Relaxed surfaces of K2MnCr2S6 (Cm)

Miller indices refer to the conventional cell with roughly a = 6.1 Å, b = 10.6 Å, c = 7.7 Å, beta = 105.3°. A slab's termination, or an adsorbate's site, needn't be the most stable one. Unless it was free, the lattice is the bulk crystal's, which may come from another functional.

A (001) slab (4 Cr, 4 K, 2 Mn and 12 S atoms, net moment 18 μB), relaxed in r2SCAN with the first 8 atoms held:
22
Lattice="6.0981 0 0 -3.0461 5.2828 0 0 0 30.3125" pbc="T T F"
S 1.002 1.734 12.766
S 4.039 3.553 12.771
S 1.061 5.274 12.771
K 2.05 0.011 15.156
K -1.015 1.781 15.156
S 1.046 1.811 17.573
S 4.042 3.541 17.579
S 1.049 5.27 17.579
K -0.002 3.524 8.088
S 1.988 0.023 10.201
S 5.085 1.711 10.201
S 2.076 3.548 10.196
Mn 0.001 0.001 11.48
Cr 3.052 1.757 11.486
Cr -0.002 3.522 11.499
Cr 2.04 0.013 18.871
Cr -1.007 1.785 18.871
Mn 2.052 3.54 18.852
S 6.074 0.011 20.145
S 3.025 1.786 20.145
S 0.083 3.54 20.145
K -1.972 3.539 22.212

A (010) slab (8 Cr, 8 K, 4 Mn and 24 S atoms, net moment 36 μB), relaxed in r2SCAN:
44
Lattice="6.1011 0 0 2.0783 14.7525 0 0 0 26.1206" pbc="T T F"
S 5.983 8.38 7.509
S 2.272 6.008 7.748
Mn 4.121 7.246 8.014
K 0.922 3.367 8.66
K 5.202 11.071 8.714
Cr 1.06 7.357 9.327
S 3.056 8.76 9.395
S 3.33 13.745 9.444
S 4.725 1.118 9.459
S 5.213 5.955 9.554
Cr 2.981 0.062 10.264
S 6.13 8.742 11.098
S 2.065 6.108 11.15
Cr 4.094 7.424 11.175
K 2.316 11.145 11.201
Cr 6.044 0.065 11.333
K 4.078 3.681 11.277
S 1.866 1.507 11.508
S 6.162 13.385 11.535
Mn 7.12 7.427 12.783
S 5.102 6.184 12.986
S 3.024 8.679 12.956
S 3.09 13.56 13.135
S 5.035 1.303 13.165
Mn 3.031 0.05 13.337
S 2.072 6.009 14.585
S 5.956 8.883 14.613
Cr 4.032 7.441 14.788
K 2.067 11.058 14.843
Cr 6.105 0.047 14.946
K 4.327 3.769 14.92
S 2.041 1.366 15.022
S 6.155 13.485 14.97
Cr 7.071 7.439 15.857
S 3.202 13.332 16.567
S 5.068 1.384 16.725
S 5.342 6.369 16.676
S 2.713 8.494 16.662
Cr 5.15 14.733 16.793
K 1.113 3.695 17.406
K 5.012 10.743 17.461
Mn 2.109 14.622 18.107
S 6.362 13.384 18.373
S 1.894 1.004 18.612

A (001) slab (4 Cr, 4 K, 2 Mn and 12 S atoms, net moment 17 μB), relaxed in r2SCAN with the first 8 atoms held:
22
Lattice="6.0981 0 0 -3.0461 5.2828 0 0 0 27.8961" pbc="T T F"
K 2.05 0.011 12.74
K -1.015 1.781 12.74
S 1.046 1.811 15.156
S 4.042 3.541 15.162
S 1.049 5.27 15.162
Mn 2.046 3.542 16.436
Cr 2.046 0.016 16.454
Cr -1.008 1.78 16.454
S 2.056 3.559 7.85
S 2.005 0.009 7.851
S -0.993 1.741 7.851
Mn 0.007 0.013 9.106
Cr 3.057 1.769 9.061
Cr 0.005 3.532 9.061
S 1.021 1.768 10.407
S 4.05 3.545 10.409
S 1.047 5.279 10.409
S 0.017 0.03 17.76
S 3.034 1.784 17.765
S 0.03 3.52 17.765
K 4.074 0.02 19.907
K -2.018 3.539 19.907

A (100) slab (8 Cr, 8 K, 4 Mn and 24 S atoms, net moment 36 μB), relaxed in r2SCAN with the first 17 atoms held:
44
Lattice="7.6456 0 0 0 10.5606 0 0 0 27.3323" pbc="T T F"
Cr 6.848 1.764 11.702
Mn 6.83 5.28 11.701
Cr 6.848 8.797 11.702
S 5.339 3.552 12.327
S 5.339 7.008 12.327
S 5.319 0 12.378
K 2.463 3.511 13.666
K 2.463 7.05 13.666
S 7.541 1.72 14.015
S 7.548 5.28 13.971
S 7.541 8.841 14.015
Mn 6.027 0 14.644
Cr 6.046 3.517 14.645
Cr 6.046 7.044 14.645
S 4.536 1.728 15.271
S 4.516 5.28 15.321
S 4.536 8.832 15.271
K 3.937 3.485 7.747
S 1.421 5.295 8.044
S 1.422 1.705 8.148
S 1.436 8.861 8.222
Cr 0.167 3.527 8.92
Cr 0.106 7.051 8.897
Mn 0.096 0.001 8.964
S 6.182 1.765 9.344
S 6.181 5.258 9.396
S 6.16 8.835 9.36
K 3.593 6.953 9.607
K 3.578 0.137 9.817
S 0.715 3.555 11.139
S 0.71 7.014 11.118
S 0.728 -0.001 11.171
S 6.735 0 16.948
K 1.66 1.779 16.855
K 1.661 8.782 16.858
S 6.757 3.565 17.044
S 6.757 6.995 17.034
Cr 5.173 1.753 17.483
Mn 5.162 5.279 17.484
Cr 5.173 8.808 17.483
S 3.857 0 18.299
S 3.87 3.56 18.285
S 3.873 7 18.289
K 1.299 5.281 18.725

A (13-2) slab (10 Cr, 10 K, 5 Mn and 30 S atoms, net moment 45 μB), relaxed in r2SCAN with the first 11 atoms held:
55
Lattice="9.1307 0 0 2.0121 10.3723 0 0 0 26.1485" pbc="T T F"
K 6.81 4.046 12.812
K 7.469 7.496 12.798
S 0.781 3.468 13.118
S 1.434 6.865 13.121
S 2.085 10.357 13.073
Cr 2.037 1.397 13.202
Mn 2.696 4.856 13.216
Cr 3.383 8.314 13.207
S 3.966 2.844 13.306
S 4.622 6.244 13.293
S 5.339 9.733 13.35
K 3.253 4.508 7.657
K 4.036 8.41 7.655
S 5.813 0.638 8.078
S 6.489 4.131 8.092
S 7.172 7.54 8.08
S 10.301 6.914 8.229
S 8.95 0.06 8.333
S 9.562 3.525 8.267
Cr 7.642 2.083 8.4
Mn 8.309 5.539 8.396
Cr 9.018 9 8.376
K 4.766 2.649 10.293
K 6.132 9.556 10.309
S 7.868 2.005 10.697
Cr 0.675 3.462 10.708
S 8.538 5.504 10.714
Cr 1.361 6.908 10.696
S 9.241 8.972 10.675
Mn 2.024 10.368 10.718
S 1.921 1.392 10.772
S 2.636 4.873 10.807
S 3.284 8.357 10.775
K 8.233 1.982 15.409
S 2.14 1.369 15.636
S 2.765 4.837 15.583
S 3.484 8.333 15.632
K 9.562 8.601 15.566
S 5.339 0.723 15.729
Cr 4.08 2.81 15.706
S 6.019 4.238 15.743
Cr 4.704 6.25 15.713
Mn 5.392 9.73 15.719
S 6.631 7.694 15.768
Cr 5.528 0.75 18.027
Mn 6.163 4.216 18.036
S 4.26 2.798 18.136
S 4.861 6.21 18.149
Cr 6.828 7.652 18.056
S 5.553 9.723 18.078
K 1.201 3.587 18.192
S 7.944 5.626 18.348
S 7.334 2.239 18.365
S 8.646 9.097 18.485
K 2.708 8.507 18.771
